Relaxed structures from a DFT study of the 180° domain wall on (010) in polar orthorhombic (Pca21) Hf0.750Zr0.250O2

They can include metastable forms and reference structures, such as a clean host or a free molecule. Learned potentials proposed many of the starting structures, and made any amorphous part.

The alloy with the wall at one place (54 Hf, 144 O and 18 Zr atoms), relaxed in r2SCAN+rVV10:
216
Lattice="5.053 5.2409 0 -5.053 5.2409 0 0.0068 0.0005 45.4419" pbc="T T T"
O -1.329 1.557 0.006
O -1.311 4.096 0.015
O 3.732 4.084 0.032
O -3.85 6.309 0.003
O 1.203 6.305 0.008
O -1.32 6.79 0.006
O 1.216 9.002 0.014
Hf 0.013 2.537 1.212
Hf -2.506 5.331 1.217
Hf 2.544 5.337 1.225
Hf 0.02 7.766 1.222
O 1.728 1.889 2.243
O 4.262 5.976 2.243
O -0.796 5.979 2.257
O 1.738 7.131 2.252
O -0.845 3.381 2.834
O -3.361 4.478 2.835
O 1.666 4.484 2.823
O -0.845 8.626 2.83
Hf -2.577 2.773 3.892
Zr 2.474 2.76 3.889
Hf -0.049 5.096 3.892
Zr -0.054 10.338 3.891
O -1.309 1.425 4.897
O -3.823 6.44 4.902
O 1.229 6.44 4.891
O -1.285 6.664 4.898
O -1.296 4.039 5.239
O 1.231 3.842 5.255
O 3.758 4.034 5.275
O 1.231 9.054 5.257
Zr -0.042 2.469 6.26
Zr -2.564 5.394 6.262
Hf 2.487 5.406 6.252
Hf -0.035 7.699 6.254
O -0.726 5.939 7.247
O 1.788 7.17 7.244
O 1.789 1.928 7.254
O 4.303 5.932 7.25
O 1.765 4.542 7.948
O -0.774 3.325 7.956
O -3.291 4.545 7.966
O -0.752 8.556 7.957
Hf -2.59 2.788 8.947
Hf 2.476 2.794 8.94
Hf -0.055 5.073 8.944
Hf -0.059 10.313 8.944
O -1.322 1.398 9.909
O -3.848 6.468 9.911
O 1.205 6.465 9.907
O -1.321 6.636 9.909
O 1.209 3.847 10.31
O -1.318 4.015 10.315
O 3.733 4.018 10.314
O 1.206 9.087 10.319
Hf -0.054 2.453 11.272
Hf -2.58 5.414 11.274
Hf 2.466 5.41 11.274
Hf -0.061 7.69 11.275
O 1.775 1.929 12.263
O -0.746 5.928 12.259
O 4.291 5.939 12.256
O 1.769 7.17 12.253
O -0.726 3.31 12.984
O -3.264 4.555 12.978
O 1.789 4.556 12.986
O -0.749 8.544 12.979
Zr -2.583 2.787 13.959
Hf 2.471 2.79 13.967
Hf -0.052 5.07 13.966
Zr -0.06 10.319 13.961
O -3.838 6.473 14.936
O 1.205 6.458 14.944
O -1.316 6.636 14.928
O -1.317 1.398 14.952
O 1.213 3.845 15.336
O -1.308 4.024 15.341
O 3.735 4.007 15.343
O 1.214 9.088 15.348
Hf -0.052 2.453 16.304
Hf -2.582 5.41 16.299
Hf 2.478 5.412 16.306
Hf -0.052 7.69 16.3
O 1.775 1.929 17.282
O -0.76 5.939 17.286
O 4.31 5.93 17.291
O 1.775 7.166 17.295
O -0.745 3.304 18.008
O -3.259 4.555 18.013
O 1.791 4.553 18.006
O -0.723 8.552 18.011
Hf -2.575 2.79 18.992
Zr 2.475 2.784 18.991
Zr -0.054 5.08 18.992
Hf -0.046 10.31 18.991
O -1.311 1.397 19.961
O -3.844 6.455 19.97
O 1.222 6.473 19.974
O -1.311 6.641 19.982
O 1.219 3.846 20.376
O -1.313 4.012 20.37
O 3.753 4.025 20.369
O 1.22 9.082 20.363
Hf -0.052 2.449 21.331
Hf -2.579 5.406 21.333
Hf 2.484 5.412 21.331
Hf -0.043 7.698 21.334
O 1.767 1.921 22.318
O -0.764 5.945 22.326
O 4.303 5.939 22.327
O 1.771 7.16 22.335
O -0.743 3.309 23.03
O -3.263 4.548 23.035
O 1.798 4.55 23.03
O -0.722 8.558 23.036
Hf -2.56 2.784 24.02
Zr 2.489 2.777 24.017
Zr -0.036 5.087 24.018
Hf -0.035 10.317 24.02
O -1.298 1.413 25.011
O -3.831 6.438 25.019
O 1.236 6.457 25.029
O -1.297 6.657 25.035
O 1.234 3.819 25.393
O -1.299 4.038 25.385
O 3.767 4.049 25.39
O 1.234 9.058 25.382
Hf -0.052 2.468 26.371
Hf -2.579 5.389 26.375
Hf 2.485 5.393 26.376
Hf -0.042 7.716 26.378
O 1.66 1.849 27.434
O -0.875 6.025 27.449
O 4.198 6.012 27.444
O 1.661 7.082 27.462
O -0.779 3.354 28.008
O -3.296 4.509 28.02
O 1.76 4.502 28.011
O -0.754 8.604 28.023
Hf -2.478 2.713 29.045
Zr 2.57 2.694 29.04
Zr 0.049 5.167 29.041
Hf 0.039 10.396 29.05
O -1.291 1.478 30.261
O 1.242 3.687 30.276
O -1.289 4.168 30.268
O 3.765 4.18 30.27
O -3.828 6.38 30.281
O 1.243 6.391 30.285
O -1.299 6.703 30.279
O 1.24 8.934 30.265
Hf -0.105 2.71 31.482
Hf -2.629 5.146 31.487
Hf 2.425 5.145 31.49
Zr -0.094 7.937 31.491
O -1.823 3.348 32.513
O 3.226 3.359 32.514
O -4.335 4.511 32.528
O 0.706 4.508 32.521
O 0.76 1.852 33.096
O -1.739 6.005 33.087
O 3.296 6.002 33.102
O 0.776 7.098 33.116
Hf -0.028 0.155 34.157
Hf -0.029 5.389 34.163
Zr -2.556 7.719 34.157
Hf 2.499 7.717 34.159
O 1.208 3.822 35.16
O -1.312 4.047 35.156
O 3.755 4.048 35.16
O 1.221 9.061 35.16
O -1.306 1.428 35.513
O -3.842 6.444 35.527
O 1.214 6.455 35.517
O -1.308 6.649 35.53
Hf -0.048 2.783 36.514
Hf -2.577 5.079 36.514
Zr 2.489 5.092 36.52
Hf -0.043 8.026 36.514
O -1.856 3.325 37.517
O 3.204 3.318 37.519
O 0.664 4.533 37.511
O 0.665 9.782 37.512
O 0.66 1.922 38.205
O -1.878 5.945 38.209
O 3.196 5.944 38.221
O 0.682 7.16 38.195
Hf -0.048 0.159 39.201
Zr -0.05 5.399 39.195
Hf -2.582 7.701 39.196
Hf 2.479 7.704 39.205
O 1.218 3.821 40.209
O -1.318 4.025 40.204
O 3.738 4.039 40.203
O 1.204 9.063 40.188
O -3.85 6.44 40.55
O -1.318 1.422 40.571
O 1.212 6.446 40.569
O -1.319 6.681 40.56
Hf -0.038 2.768 41.557
Zr -2.561 5.102 41.562
Hf 2.486 5.089 41.555
Hf -0.038 8.012 41.552
O -1.747 3.383 42.639
O -4.287 4.463 42.616
O 0.764 4.476 42.619
O -1.749 8.639 42.639
O 0.709 1.88 43.183
O -1.831 5.972 43.21
O 3.198 5.979 43.203
O 0.68 7.128 43.204
Hf 2.404 2.527 44.228
Hf -0.116 5.324 44.229
Zr 4.922 5.311 44.225
Hf 2.398 7.768 44.223
O 1.213 3.766 45.433
